Relaxed surfaces of MgCu2Ge2 (I4/mmm)

Miller indices refer to the conventional cell with roughly a = 3.9 Å, c = 10.2 Å. A slab's termination, or an adsorbate's site, needn't be the most stable one. Unless it was free, the lattice is the bulk crystal's, which may come from another functional.

A (114) slab (24 Cu, 24 Ge and 12 Mg atoms), relaxed in r2SCAN with the first 28 atoms held:
60
Lattice="8.1176 0 0 -3.756 10.3851 0 0 0 25.7581" pbc="T T F"
Ge 0.448 0.162 10.89
Ge -1.43 5.355 10.89
Cu 1.847 2.136 10.973
Cu 0.908 4.732 10.973
Cu -0.031 7.329 10.973
Cu -0.97 9.925 10.973
Ge 4.186 1.514 11.055
Ge 2.308 6.706 11.055
Mg 4.028 4.393 11.926
Mg 2.15 9.585 11.926
Ge 5.749 2.079 12.796
Ge 3.871 7.272 12.796
Cu -0.031 1.457 12.879
Cu -0.97 4.053 12.879
Cu -1.909 6.649 12.879
Cu -2.848 9.246 12.879
Ge 1.369 3.431 12.962
Ge -0.509 8.623 12.962
Mg 3.089 1.117 13.832
Mg 1.211 6.31 13.832
Ge 2.932 3.996 14.703
Ge 1.054 9.189 14.703
Cu 6.209 0.778 14.785
Cu 5.27 3.374 14.785
Cu 4.331 5.97 14.785
Cu 3.392 8.566 14.785
Ge 0.43 0.155 14.868
Ge -1.448 5.348 14.868
Ge -0.342 1.806 7.434
Ge -2.22 6.999 7.434
Cu 5.697 2.368 8.362
Cu 3.819 7.56 8.362
Mg 2.048 0.725 8.536
Mg 0.17 5.918 8.536
Ge 1.312 3.419 8.763
Ge 5.294 4.816 8.835
Ge -0.566 8.611 8.763
Ge 3.416 10.009 8.835
Cu 4.79 0.17 9.193
Cu 2.912 5.362 9.193
Cu 3.607 3.003 9.291
Cu 1.729 8.195 9.291
Mg -0.86 2.618 10.405
Mg -2.738 7.81 10.405
Mg -0.141 2.892 15.353
Mg -2.019 8.085 15.353
Cu 3.51 2.507 16.467
Cu 1.632 7.7 16.467
Cu 4.206 0.148 16.565
Cu 2.328 5.34 16.565
Ge 1.823 0.694 16.923
Ge -0.055 5.886 16.923
Ge 5.805 2.091 16.995
Ge 3.927 7.284 16.995
Mg 5.07 4.785 17.222
Mg 3.192 9.978 17.222
Cu 1.42 3.143 17.396
Cu -0.458 8.335 17.396
Ge -0.658 3.704 18.324
Ge -2.536 8.896 18.324

A (114) slab (12 Cu, 12 Ge and 6 Mg atoms), relaxed in r2SCAN with the first 10 atoms held:
30
Lattice="5.5217 0 0 2.7609 7.6337 0 0 0 24.8876" pbc="T T F"
Ge 5.522 0.476 10.973
Cu 1.38 2.464 11.055
Cu 4.141 2.464 11.055
Ge 5.522 4.451 11.138
Mg 2.761 5.282 12.009
Ge 5.522 6.113 12.879
Cu 1.38 0.467 12.962
Cu 4.141 0.467 12.962
Ge 2.761 2.454 13.044
Mg 5.522 3.285 13.915
Ge 2.761 2.15 6.569
Cu 1.482 0.386 7.72
Cu 4.04 0.386 7.72
Mg 5.522 2.706 7.749
Ge 5.522 5.911 7.755
Ge 2.761 2.488 9.021
Ge 2.761 6.604 8.961
Cu 4.061 4.583 9.27
Cu 6.983 4.583 9.27
Mg 5.522 7.563 10.385
Ge 2.761 4.146 14.776
Ge 5.522 0.565 14.937
Cu 4.195 6.157 14.932
Cu 6.849 6.157 14.932
Mg 2.761 1.284 15.915
Cu 4.307 4.057 16.546
Cu 6.737 4.057 16.546
Ge 5.522 1.985 16.996
Ge 5.522 6.158 17.112
Mg 2.761 6.708 17.28

A (103) slab (12 Cu, 12 Ge and 6 Mg atoms), relaxed in r2SCAN:
30
Lattice="3.9045 0 0 -1.9522 7.8793 0 0 0 28.6856" pbc="T T F"
Ge 0.002 6.89 7.278
Cu 1.956 1.437 7.822
Ge 0.004 2.761 7.955
Mg 1.954 4.989 7.953
Cu 0.003 0.06 8.376
Cu 0.003 6.741 9.795
Ge 0.003 4.273 9.964
Mg 1.955 2.181 10.538
Ge 1.955 7.691 10.817
Cu 1.955 5.242 11.084
Cu 0 3.85 12.381
Ge 0 1.43 12.618
Mg 0 6.946 12.922
Ge 1.952 4.777 13.466
Cu 1.953 2.365 13.687
Cu -0.001 0.958 14.999
Ge 1.952 6.426 15.219
Mg 0 4.257 15.764
Ge 1.952 1.893 16.067
Cu 0 7.353 16.305
Cu 1.95 5.96 17.602
Ge 1.95 3.511 17.868
Mg -0.003 1.141 18.148
Ge -0.003 6.929 18.722
Cu -0.003 4.461 18.891
Cu 1.949 3.263 20.309
Ge 1.949 0.562 20.731
Mg 1.951 6.213 20.732
Cu -0.004 1.886 20.863
Ge -0.002 4.312 21.408

A (105) slab (24 Cu, 24 Ge and 12 Mg atoms), relaxed in r2SCAN with the first 26 atoms held:
60
Lattice="3.9045 0 0 0 22.1868 0 0 0 25.4511" pbc="T T F"
Ge 0 1.933 10.739
Ge 1.952 13.026 10.739
Mg 1.952 4.222 10.87
Mg 0 15.316 10.87
Ge 0 6.512 11.002
Ge 1.952 17.605 11.002
Cu 0 8.91 11.334
Cu 1.952 20.003 11.334
Cu 1.952 7.192 12.262
Cu 0 18.286 12.262
Ge 1.952 9.59 12.594
Ge 0 20.684 12.594
Mg 1.952 0.787 12.726
Mg 0 11.88 12.726
Ge 0 3.076 12.857
Ge 1.952 14.17 12.857
Cu 0 5.474 13.189
Cu 1.952 16.568 13.189
Cu 1.952 3.757 14.117
Cu 0 14.85 14.117
Ge 1.952 6.155 14.449
Ge 0 17.248 14.449
Mg 0 8.445 14.581
Mg 1.952 19.538 14.581
Ge 1.952 10.734 14.712
Ge 0 21.827 14.712
Ge 1.952 2.308 7.439
Mg 0 0.413 7.86
Cu 1.952 4.611 8.143
Cu 0 15.976 8.245
Ge 0 13.496 8.466
Ge 1.952 17.195 8.489
Cu 0 3.184 8.628
Ge 0 5.733 8.638
Ge 0 9.61 8.851
Ge 1.952 20.893 8.904
Cu 1.952 14.764 8.996
Mg 1.952 7.647 9.184
Mg 0 18.978 9.362
Cu 1.952 1.041 9.751
Cu 0 11.709 10.046
Cu 1.952 10.251 10.22
Cu 0 21.624 10.401
Cu 1.952 13.229 15.05
Cu 0 2.416 15.231
Cu 1.952 0.958 15.405
Cu 0 11.625 15.7
Mg 1.952 15.876 16.089
Mg 0 5.02 16.267
Ge 0 13.96 16.547
Cu 0 20.09 16.455
Ge 1.952 3.057 16.6
Ge 1.952 6.934 16.813
Cu 1.952 9.482 16.823
Ge 0 17.658 16.962
Ge 1.952 21.357 16.985
Cu 1.952 18.877 17.206
Cu 0 8.056 17.308
Mg 1.952 12.253 17.591
Ge 0 10.358 18.012

A (116) slab (28 Cu, 28 Ge and 14 Mg atoms), relaxed in r2SCAN with the first 28 atoms held:
70
Lattice="9.8176 0 0 0 11.0435 0 0 0 24.696" pbc="T T F"
Mg 5.66 0 10.592
Cu 0.751 1.38 10.592
Cu 0.751 4.141 10.592
Mg 5.66 5.522 10.592
Cu 0.751 6.902 10.592
Cu 0.751 9.663 10.592
Ge 2.685 0 11.059
Ge 2.685 5.522 11.059
Ge 6.306 2.761 11.607
Ge 6.306 8.283 11.607
Cu 8.239 1.38 12.074
Mg 3.331 2.761 12.074
Cu 8.239 4.141 12.074
Cu 8.239 6.902 12.074
Mg 3.331 8.283 12.074
Cu 8.239 9.663 12.074
Ge 0.355 2.761 12.541
Ge 0.355 8.283 12.541
Ge 3.977 0 13.089
Ge 3.977 5.522 13.089
Mg 1.001 0 13.556
Cu 5.91 1.38 13.556
Cu 5.91 4.141 13.556
Mg 1.001 5.522 13.556
Cu 5.91 6.902 13.556
Cu 5.91 9.663 13.556
Ge 7.844 0 14.023
Ge 7.844 5.522 14.023
Ge 8.83 10.046 7.537
Ge 7.823 5.303 7.707
Cu 6.572 9.434 7.845
Ge 4.543 10.876 7.923
Cu 6.206 6.979 8.039
Mg 1.392 0.068 8.119
Cu 5.464 4.74 8.137
Mg 0.904 5.464 8.159
Cu 6.85 0.726 8.368
Ge 1.033 8.237 8.36
Ge 1.349 2.781 8.525
Cu 3.648 6.548 9.028
Ge 5.474 2.581 9.132
Cu 3.341 4.069 9.188
Cu 3.312 1.54 9.326
Mg 8.416 2.816 9.327
Ge 5.076 8.456 9.432
Cu 2.899 9.254 9.378
Mg 8.265 8.133 9.495
Ge 8.61 0.029 9.991
Ge 8.579 5.486 10.088
Mg 8.18 8.278 14.493
Ge 1.34 2.762 14.84
Mg 8.155 2.771 14.927
Ge 1.581 8.256 14.911
Cu 3.732 9.493 14.921
Cu 3.737 7.022 14.971
Cu 3.071 1.127 15.095
Cu 3.081 4.396 15.11
Ge 4.931 2.758 15.443
Ge 5.726 8.258 15.697
Mg 5.513 0.096 15.998
Cu 0.491 0.931 16.047
Mg 5.538 5.399 16.024
Cu 0.511 4.58 16.068
Cu 9.806 7.037 16.319
Cu 9.785 9.502 16.349
Ge 8.135 0.149 16.553
Ge 8.152 5.358 16.586
Ge 2.243 6.167 16.646
Ge 2.23 10.373 16.569
Ge 7.783 8.211 17.323

A (102) slab (28 Cu, 28 Ge and 14 Mg atoms), relaxed in r2SCAN with the first 24 atoms held:
70
Lattice="7.8089 0 0 0 13.1191 0 0 0 25.3011" pbc="T T F"
Ge 0 5.203 11.014
Ge 3.904 5.203 11.014
Ge 1.952 8.666 11.15
Ge 5.857 8.666 11.15
Mg 1.952 3.073 11.866
Mg 5.857 3.073 11.866
Cu 1.952 6.353 11.866
Cu 5.857 6.353 11.866
Cu 1.952 12.913 11.866
Cu 5.857 12.913 11.866
Ge 1.952 10.6 12.582
Ge 5.857 10.6 12.582
Ge 0 0.944 12.719
Ge 3.904 0.944 12.719
Cu 0 5.191 13.435
Cu 3.904 5.191 13.435
Mg 0 8.471 13.435
Mg 3.904 8.471 13.435
Cu 0 11.751 13.435
Cu 3.904 11.751 13.435
Ge 0 2.878 14.151
Ge 3.904 2.878 14.151
Ge 1.952 6.342 14.287
Ge 5.857 6.342 14.287
Mg 0.003 12.543 7.733
Ge 3.904 7.035 7.795
Ge 0.003 7.175 7.775
Cu 3.905 9.461 7.839
Ge 5.757 10.849 7.899
Ge 2.057 10.859 7.852
Cu 0.004 9.662 8.141
Cu 1.961 8.298 8.694
Cu 5.849 8.291 8.695
Mg 1.928 5.438 8.896
Mg 5.882 5.428 8.895
Cu 1.939 2.105 9.222
Cu 5.871 2.115 9.214
Ge 0.004 3.372 9.286
Ge 3.901 3.386 9.261
Ge 2.112 12.797 9.425
Ge 5.701 12.805 9.426
Cu 0 0.843 10.168
Cu 3.907 1.069 10.306
Cu 3.906 7.563 10.278
Cu 7.808 7.557 10.269
Mg 3.898 10.77 10.366
Mg 0.004 11.061 10.546
Mg 1.949 0.484 14.755
Mg 5.863 0.774 14.935
Cu 1.953 3.988 15.032
Cu 5.855 3.981 15.023
Cu 5.854 10.476 14.995
Cu 1.952 10.702 15.133
Ge 4.06 11.859 15.875
Ge 7.65 11.866 15.876
Ge 1.948 8.173 16.015
Ge 5.86 8.159 16.04
Cu 0.013 9.44 16.08
Cu 3.89 9.429 16.087
Mg 0.024 6.107 16.405
Mg 3.88 6.116 16.406
Cu 7.8 3.247 16.607
Cu 3.912 3.253 16.607
Cu 1.948 1.883 17.16
Ge 4.004 0.695 17.402
Ge 7.704 0.685 17.449
Cu 5.856 2.083 17.462
Ge 1.949 4.37 17.526
Ge 5.857 4.51 17.506
Mg 1.949 12.12 17.568

A (112) slab (12 Cu, 12 Ge and 6 Mg atoms), relaxed in r2SCAN with the first 10 atoms held:
30
Lattice="5.5217 0 0 0 5.9503 0 0 0 27.6652" pbc="T T F"
Ge 0 1.041 12.051
Mg 2.761 2.107 12.61
Cu 1.38 5.082 12.61
Cu 4.141 5.082 12.61
Ge 0 3.173 13.168
Ge 2.761 5.71 14.497
Mg 0 0.826 15.055
Cu 1.38 3.801 15.055
Cu 4.141 3.801 15.055
Ge 2.761 1.892 15.614
Ge 0 3.759 6.773
Mg 2.761 4.463 7.911
Cu 1.212 2.042 7.982
Cu 4.309 2.042 7.982
Ge 0 5.831 8.061
Ge 2.761 2.239 9.736
Cu 1.316 0.326 10.094
Cu 4.206 0.326 10.094
Mg 0 3.669 10.068
Ge 2.761 4.444 10.745
Ge 0 4.439 16.92
Cu 1.445 2.607 17.571
Cu 4.077 2.607 17.571
Mg 2.761 5.215 17.597
Ge 0 0.695 17.93
Ge 2.761 3.053 19.605
Cu 1.549 0.892 19.683
Cu 3.973 0.892 19.683
Mg 0 4.42 19.754
Ge 2.761 5.124 20.892

A (001) slab (24 Cu, 24 Ge and 12 Mg atoms), relaxed in r2SCAN with the first 28 atoms held:
60
Lattice="7.8089 0 0 3.9045 7.8089 0 0 0 30.1329" pbc="T T F"
Cu 1.952 0 12.431
Cu 5.857 0 12.431
Cu 3.904 1.952 12.431
Cu 7.809 1.952 12.431
Cu 1.952 3.904 12.431
Cu 5.857 3.904 12.431
Cu 3.904 5.857 12.431
Cu 7.809 5.857 12.431
Ge 1.952 1.952 13.863
Ge 5.857 1.952 13.863
Ge 5.857 5.857 13.863
Ge 9.761 5.857 13.863
Mg 0 0 15.066
Mg 3.904 0 15.066
Mg 3.904 3.904 15.066
Mg 7.809 3.904 15.066
Ge 1.952 1.952 16.27
Ge 5.857 1.952 16.27
Ge 5.857 5.857 16.27
Ge 9.761 5.857 16.27
Cu 1.952 0 17.702
Cu 5.857 0 17.702
Cu 3.904 1.952 17.702
Cu 7.809 1.952 17.702
Cu 1.952 3.904 17.702
Cu 5.857 3.904 17.702
Cu 3.904 5.857 17.702
Cu 7.809 5.857 17.702
Ge 3.939 1.148 8.098
Ge 7.774 1.148 8.098
Ge 4.5 3.884 8.409
Ge 7.214 3.884 8.409
Cu 3.929 6.281 8.504
Cu 7.784 6.281 8.504
Cu 1.952 0.033 8.77
Cu 9.761 7.745 8.815
Mg 1.952 2.099 10.288
Mg 5.857 2.075 10.3
Mg 9.761 5.662 10.307
Mg 5.857 5.765 10.382
Ge 3.92 0.024 10.724
Ge 7.794 0.024 10.724
Ge 3.931 3.888 10.949
Ge 7.783 3.888 10.949
Ge 3.878 3.921 19.184
Ge 7.835 3.921 19.184
Ge 7.824 7.785 19.408
Ge 11.698 7.785 19.408
Mg 1.952 2.044 19.751
Mg 5.857 2.147 19.826
Mg 5.857 5.71 19.845
Mg 9.761 5.734 19.833
Cu 5.857 0.064 21.318
Cu 5.857 7.775 21.363
Cu 3.879 1.528 21.629
Cu 7.834 1.528 21.629
Ge 3.309 3.925 21.723
Ge 8.404 3.925 21.723
Ge 3.87 6.661 22.035
Ge 7.843 6.661 22.035

A (114) slab (20 Cu, 20 Ge and 10 Mg atoms), relaxed in r2SCAN with the first 18 atoms held:
50
Lattice="8.1176 0 0 -3.756 10.3851 0 0 0 23.8518" pbc="T T F"
Ge 0.448 0.162 10.89
Ge -1.43 5.355 10.89
Cu 1.847 2.136 10.973
Cu 0.908 4.732 10.973
Cu -0.031 7.329 10.973
Cu -0.97 9.925 10.973
Ge 4.186 1.514 11.055
Ge 2.308 6.706 11.055
Mg 4.028 4.393 11.926
Mg 2.15 9.585 11.926
Ge 5.749 2.079 12.796
Ge 3.871 7.272 12.796
Cu -0.031 1.457 12.879
Cu -0.97 4.053 12.879
Cu -1.909 6.649 12.879
Cu -2.848 9.246 12.879
Ge 1.369 3.431 12.962
Ge -0.509 8.623 12.962
Ge -0.355 1.822 7.435
Ge -2.233 7.015 7.435
Cu 5.684 2.384 8.355
Cu 3.806 7.577 8.355
Mg 2.045 0.739 8.537
Mg 0.167 5.931 8.537
Ge 1.315 3.436 8.737
Ge -0.563 8.629 8.737
Ge 5.29 4.828 8.856
Ge 3.412 10.021 8.856
Cu 4.786 0.185 9.178
Cu 2.908 5.377 9.178
Cu 3.602 3.02 9.302
Cu 1.724 8.213 9.302
Mg -0.839 2.635 10.386
Mg -2.717 7.828 10.386
Mg 2.656 0.958 13.465
Mg 0.778 6.15 13.465
Cu 6.332 0.573 14.55
Cu 4.454 5.765 14.55
Cu 5.149 3.408 14.673
Cu 3.271 8.601 14.673
Ge 2.767 3.957 14.996
Ge 0.889 9.15 14.996
Ge 0.502 0.157 15.115
Ge -1.376 5.35 15.115
Mg -0.229 2.854 15.315
Mg -2.107 8.047 15.315
Cu 4.25 1.209 15.497
Cu 2.372 6.401 15.497
Ge 2.172 1.771 16.417
Ge 0.294 6.963 16.417

A (114) slab (20 Cu, 20 Ge and 10 Mg atoms), relaxed in r2SCAN with the first 26 atoms held:
50
Lattice="8.1176 0 0 -3.756 10.3851 0 0 0 23.8518" pbc="T T F"
Ge -0.355 1.822 6.185
Ge -2.233 7.015 6.185
Cu 5.684 2.384 7.105
Cu 3.806 7.577 7.105
Mg 2.045 0.739 7.287
Mg 0.167 5.931 7.287
Ge 1.315 3.436 7.487
Ge -0.563 8.629 7.487
Ge 5.29 4.828 7.606
Ge 3.412 10.021 7.606
Cu 4.786 0.185 7.928
Cu 2.908 5.377 7.928
Cu 3.602 3.02 8.052
Cu 1.724 8.213 8.052
Mg -0.839 2.635 9.136
Mg -2.717 7.828 9.136
Ge 0.448 0.162 9.64
Ge -1.43 5.355 9.64
Cu 1.847 2.136 9.723
Cu 0.908 4.732 9.723
Cu -0.031 7.329 9.723
Cu -0.97 9.925 9.723
Ge 4.186 1.514 9.805
Ge 2.308 6.706 9.805
Mg 4.028 4.393 10.676
Mg 2.15 9.585 10.676
Cu -0.047 1.399 11.665
Ge 5.713 2.051 11.652
Ge 1.367 3.46 11.748
Cu -1.026 4.067 11.667
Cu -1.925 6.592 11.665
Ge 3.835 7.244 11.652
Ge -0.511 8.653 11.748
Cu -2.904 9.26 11.667
Mg 2.629 0.975 12.212
Mg 0.751 6.167 12.212
Cu 6.347 0.553 13.374
Cu 4.469 5.745 13.374
Cu 5.162 3.418 13.507
Cu 3.284 8.611 13.507
Ge 2.763 3.945 13.793
Ge 0.885 9.137 13.793
Ge 0.516 0.147 13.917
Ge -1.362 5.34 13.917
Mg -0.213 2.846 14.085
Mg -2.091 8.038 14.085
Cu 4.243 1.215 14.235
Cu 2.365 6.408 14.235
Ge 2.181 1.747 15.21
Ge 0.303 6.939 15.21
